Relaxed structures from a DFT study of Ga on As's site in GaAs (F-43m)

They can include metastable forms, forms that only their symmetry keeps from distorting, and reference structures, such as a clean host or a free molecule. Many lattices were held, and may come from another functional. Learned potentials proposed many of the starting structures, and made any amorphous part.

A supercell with the defect (107 As and 109 Ga atoms, charge -1, net moment 1 μB), relaxed in HSE06:
216
Lattice="0 0 -17.0037 17.0042 0 0 0 -17.0043 0" pbc="T T T"
Ga 14.171 -14.166 -17.001
Ga 0 -11.334 -17
Ga 11.338 -11.334 -17.001
Ga 8.505 -8.502 -17.001
Ga 14.175 -8.499 -16.997
Ga 0.005 -5.663 -17.002
As 1.416 -15.571 -15.6
As 7.084 -15.586 -15.588
As 12.753 -15.584 -15.587
As 4.253 -12.755 -15.59
As 9.92 -12.752 -15.587
As 15.588 -12.749 -15.582
As 1.422 -9.918 -15.584
As 7.086 -9.92 -15.586
As 12.756 -9.917 -15.584
As 4.254 -7.09 -15.594
As 9.925 -7.086 -15.584
As 15.591 -7.078 -15.58
As 7.105 -4.253 -15.607
As 1.419 -4.249 -15.585
As 12.747 -4.245 -15.595
As 4.256 -1.413 -15.59
As 9.917 -1.413 -15.59
As 15.583 -1.413 -15.593
Ga 2.828 -16.988 -14.187
Ga 8.502 -17.002 -14.169
Ga 14.171 -17.002 -14.169
Ga 0 -14.171 -14.167
Ga 5.668 -14.171 -14.167
Ga 11.339 -14.166 -14.169
Ga 2.838 -11.337 -14.166
Ga 8.505 -11.335 -14.169
Ga 14.176 -11.328 -14.164
Ga 0.012 -8.492 -14.162
Ga 5.67 -8.502 -14.168
Ga 11.342 -8.499 -14.165
Ga 2.855 -5.659 -14.17
Ga 8.503 -5.67 -14.17
Ga 14.164 -5.657 -14.175
Ga 0.01 -2.811 -14.17
Ga 5.693 -2.838 -14.194
Ga 11.332 -2.83 -14.17
As 4.254 -15.591 -12.756
As 9.919 -15.583 -12.755
As 15.59 -15.589 -12.75
As 7.088 -12.751 -12.755
As 12.757 -12.749 -12.752
As 4.251 -9.914 -12.752
As 9.923 -9.918 -12.752
As 7.087 -7.086 -12.752
As 4.289 -4.241 -12.789
As 9.915 -4.25 -12.752
As 15.572 -4.224 -12.767
As 1.436 -1.393 -12.779
As 7.087 -1.415 -12.756
As 12.745 -1.409 -12.756
As 1.42 -12.753 -12.749
As 15.596 -9.908 -12.745
As 1.435 -7.068 -12.742
As 12.759 -7.077 -12.748
Ga 16.978 -5.646 -11.359
Ga 2.784 -2.91 -11.376
Ga 11.332 -17 -11.336
Ga 2.833 -14.179 -11.334
Ga 8.502 -14.168 -11.336
Ga 14.173 -14.171 -11.336
Ga 0.007 -11.332 -11.329
Ga 5.668 -11.337 -11.335
Ga 11.34 -11.335 -11.335
Ga 2.854 -8.489 -11.318
Ga 8.503 -8.504 -11.336
Ga 14.177 -8.493 -11.324
Ga 5.655 -5.674 -11.336
Ga 11.338 -5.662 -11.33
Ga 8.495 -2.836 -11.333
Ga 14.168 -2.811 -11.326
Ga 0 -0.021 -11.337
Ga 5.661 -0.011 -11.327
As 4.231 -1.443 -9.955
As 1.416 -15.597 -9.921
As 7.085 -15.586 -9.922
As 12.738 -15.572 -9.92
As 4.248 -12.757 -9.918
As 9.92 -12.752 -9.92
As 15.589 -12.754 -9.918
As 1.422 -9.913 -9.916
As 7.099 -9.935 -9.92
As 12.754 -9.918 -9.915
As 4.279 -7.104 -9.894
As 9.919 -7.084 -9.919
As 15.594 -7.07 -9.902
As 7.077 -4.252 -9.92
Ga 1.465 -4.216 -9.872
As 12.756 -4.247 -9.913
As 9.918 -1.418 -9.92
As 15.561 -1.395 -9.902
Ga 16.962 -2.912 -8.553
Ga 14.153 -16.988 -8.508
Ga 0.003 -14.179 -8.504
Ga 5.662 -14.18 -8.502
Ga 11.33 -14.165 -8.501
Ga 2.836 -11.333 -8.499
Ga 8.505 -11.346 -8.501
Ga 14.173 -11.338 -8.498
Ga 0.018 -8.489 -8.482
Ga 5.687 -8.518 -8.507
Ga 11.331 -8.504 -8.498
Ga 2.798 -5.664 -8.538
Ga 8.495 -5.667 -8.503
Ga 14.169 -5.66 -8.48
Ga 5.638 -2.841 -8.507
Ga 11.336 -2.833 -8.499
Ga 2.824 -0.041 -8.513
Ga 8.496 -0.003 -8.501
As 4.239 -15.606 -7.097
As 9.917 -15.586 -7.084
As 15.585 -15.588 -7.083
As 1.417 -12.755 -7.086
As 7.082 -12.759 -7.086
As 12.752 -12.755 -7.081
As 4.255 -9.92 -7.082
As 9.917 -9.926 -7.082
As 15.587 -9.919 -7.084
As 1.442 -7.103 -7.056
As 7.086 -7.088 -7.08
As 12.745 -7.09 -7.081
As 4.256 -4.281 -7.08
As 9.917 -4.252 -7.085
As 1.383 -1.443 -7.107
As 7.074 -1.425 -7.092
As 12.75 -1.414 -7.081
As 15.549 -4.241 -7.045
Ga 2.834 -14.18 -5.674
Ga 8.499 -14.173 -5.669
Ga 14.173 -14.172 -5.668
Ga 0.001 -11.338 -5.667
Ga 5.666 -11.34 -5.67
Ga 11.337 -11.337 -5.666
Ga 8.502 -8.503 -5.667
Ga 14.172 -8.502 -5.665
Ga -0.001 -5.675 -5.681
Ga 5.675 -5.661 -5.661
Ga 11.331 -5.669 -5.665
Ga 2.83 -2.842 -5.698
Ga 8.496 -2.834 -5.671
Ga 0.009 -0.012 -5.677
Ga 5.662 -0.006 -5.673
Ga 11.333 0 -5.669
Ga 2.828 -8.518 -5.649
Ga 14.146 -2.838 -5.643
As 1.415 -15.587 -4.251
As 7.082 -15.59 -4.254
As 12.75 -15.586 -4.252
As 4.25 -12.759 -4.254
As 9.914 -12.754 -4.251
As 7.084 -9.922 -4.252
As 1.414 -4.252 -4.26
As 4.243 -1.424 -4.26
As 9.915 -1.416 -4.252
As 15.585 -1.415 -4.25
As 15.583 -12.752 -4.25
As 1.416 -9.935 -4.235
As 12.753 -9.92 -4.247
As 4.256 -7.091 -4.249
As 9.919 -7.088 -4.248
As 15.588 -7.086 -4.248
As 7.097 -4.253 -4.242
As 12.735 -4.254 -4.234
Ga 14.171 -17.002 -2.835
Ga 0 -14.169 -2.834
Ga 5.667 -14.173 -2.837
Ga 11.336 -14.17 -2.834
Ga 2.835 -11.346 -2.831
Ga 8.502 -11.336 -2.834
Ga 14.171 -11.335 -2.831
Ga -0.001 -8.504 -2.832
Ga 5.669 -8.503 -2.834
Ga 11.339 -8.502 -2.831
Ga 2.833 -5.667 -2.842
Ga 8.506 -5.668 -2.829
Ga 14.17 -5.67 -2.832
Ga 0.002 -2.837 -2.841
Ga 5.665 -2.834 -2.84
Ga 11.327 -2.832 -2.828
Ga 2.835 -0.003 -2.84
Ga 8.499 0 -2.837
As 4.251 -15.587 -1.42
As 9.918 -15.586 -1.419
As 15.584 -15.582 -1.418
As 1.416 -12.752 -1.415
As 7.085 -12.755 -1.418
As 12.753 -12.751 -1.413
As 4.252 -9.924 -1.419
As 9.921 -9.92 -1.417
As 15.587 -9.919 -1.413
As 1.418 -7.084 -1.418
As 7.087 -7.088 -1.418
As 12.755 -7.086 -1.413
As 4.25 -4.251 -1.422
As 9.921 -4.252 -1.415
As 15.588 -4.251 -1.418
As 1.418 -1.418 -1.42
As 7.083 -1.416 -1.422
As 12.75 -1.414 -1.419
Ga 0 -17.001 -0.004
Ga 11.337 -17.002 0
Ga 2.834 -14.165 -0.007
Ga 8.502 -14.171 0
Ga 5.67 -11.337 0.001
Ga 2.838 -8.503 -0.004
Ga 5.671 -5.669 -0.004
Ga 11.336 -5.667 0
Ga 2.836 -2.833 0.001
Ga 8.508 -2.832 -0.01
Ga 14.17 -2.83 -0.004
Ga 5.667 0 -0.004
